Relaxed structures: GaAs0.5Sb0.5/AlAs on In0.044Ga0.956As(001)

Each layer is strained to the substrate's lattice, and an alloy is one quasirandom cell.

Bulk GaAs0.5Sb0.5, strained in its (001) plane (8 As, 16 Ga and 8 Sb atoms), relaxed in r2SCAN+rVV10:
32
Lattice="8.0186 0 0 0 8.0186 0 0 0 12.1139" pbc="T T T"
Ga 7.914 3.904 0.753
Ga 8.013 0.09 0.861
Ga 4.129 4.012 0.866
Ga 4.006 0.005 0.972
As 1.966 0.04 2.328
As 6.045 0.028 2.324
Sb 1.977 3.987 2.313
As 6.059 3.975 2.327
Ga 6.108 6.015 3.689
Ga 6.023 1.996 3.787
Ga 1.896 6.122 3.786
Ga 2.004 1.912 3.881
As 4.043 1.959 5.244
As 7.992 1.974 5.247
As 7.979 6.053 5.243
Sb 4.032 6.041 5.257
Ga 8.014 4.013 6.599
Ga 7.93 0.006 6.71
Ga 4.006 3.889 6.703
Ga 4.115 0.103 6.817
Sb 1.98 0.035 8.29
As 6.057 0.048 8.269
Sb 1.967 3.965 8.277
Sb 6.045 3.981 8.273
Ga 6.016 6.13 9.722
Ga 6.112 1.906 9.843
Ga 2.013 6.006 9.843
Ga 1.889 2.003 9.964
Sb 4.038 1.973 11.412
As 7.97 1.961 11.416
Sb 7.983 6.04 11.395
Sb 4.053 6.052 11.408

Bulk AlAs, strained in its (001) plane (AlAs), relaxed in r2SCAN+rVV10:
{"group": "I-4m2", "cell": {"a": 4.009, "c": 5.66}, "sites": [["Al", "2a", 0, 0, 0], ["As", "2d", 0, 0.5, 0.75]]}

A superlattice of the two layers (24 Al, 38 As, 24 Ga and 10 Sb atoms), relaxed in r2SCAN:
96
Lattice="8.0186 0 0 0 8.0186 0 0 0 35.1695" pbc="T T T"
Ga 8.013 0.021 0.826
Ga 4.09 4.012 0.793
Ga 7.952 3.983 0.76
Ga 4.011 0 0.859
As 1.987 0.022 2.275
As 6.027 0.013 2.267
Sb 1.996 3.999 2.322
As 6.035 3.991 2.264
Ga 6.019 1.998 3.726
Ga 6.072 6.014 3.659
Ga 2.004 1.896 3.844
Ga 1.915 6.135 3.778
As 4.047 1.952 5.217
As 7.985 1.969 5.211
As 7.967 6.055 5.206
Sb 4.031 6.043 5.27
Ga 8.01 4.014 6.575
Ga 7.931 0.004 6.692
Ga 4.007 3.877 6.697
Ga 4.119 0.11 6.818
Sb 1.978 0.037 8.291
As 6.063 0.051 8.269
Sb 1.961 3.963 8.273
Sb 6.047 3.98 8.271
Ga 6.015 6.134 9.73
Ga 6.112 1.905 9.852
Ga 2.015 6.004 9.853
Ga 1.887 2.004 9.973
Sb 4.039 1.971 11.434
As 7.968 1.954 11.431
Sb 7.982 6.042 11.413
Sb 4.057 6.059 11.432
Ga 7.907 3.898 12.882
Ga 8.016 0.09 13.012
Ga 4.144 4.013 13.006
Ga 4.004 0.008 13.132
Sb 1.975 3.985 14.428
As 1.962 0.049 14.501
As 6.051 0.034 14.492
As 6.069 3.971 14.486
Ga 6.122 6.015 15.858
Ga 1.881 6.097 15.924
Ga 2.003 1.948 16.043
Ga 6.024 1.999 15.977
As 4.029 1.988 17.439
As 8.005 1.994 17.447
Sb 4.019 6.022 17.382
As 7.994 6.029 17.437
Al 7.999 0.004 18.878
Al 4.009 3.92 18.928
Al 8.017 4.008 18.853
Al 4.029 0.08 18.954
As 1.985 0.013 20.318
As 1.984 3.995 20.316
As 6.033 3.996 20.32
As 6.035 0.014 20.354
Al 2.004 6.013 21.731
Al 6.015 6.007 21.744
Al 1.984 2.004 21.758
Al 6.034 2.013 21.771
As 0.003 2.007 23.202
As 4.006 2.007 23.165
As 0.003 6.012 23.167
As 4.006 6.012 23.162
Al 4.009 -0.001 24.589
Al 0.002 4.017 24.605
Al 4.008 4.01 24.592
Al 0.001 8.011 24.603
As 2.008 4.012 26.02
As 6.011 4.012 26.02
As 2.008 8.016 26.02
As 6.011 8.016 26.02
Al 2.006 2.007 27.44
Al 6.014 2.005 27.443
Al 2.006 6.012 27.443
Al 6.013 6.013 27.446
As 0.003 2.008 28.866
As 4.007 2.007 28.867
As 0.003 6.011 28.867
As 4.007 6.01 28.864
Al 0.009 0 30.285
Al 0.001 4.009 30.298
Al 4.009 4.012 30.294
Al 4.002 8.015 30.281
As 2.008 4.012 31.725
As 6.011 4.012 31.722
As 2.009 8.015 31.721
As 6.012 8.014 31.684
Al 2.016 2.004 33.142
Al 6.002 1.984 33.114
Al 6.015 6.034 33.13
Al 2.006 6.014 33.157
As 8.005 1.985 34.52
As 4.023 1.989 34.565
As 4.025 6.032 34.566
As 8.006 6.028 34.563
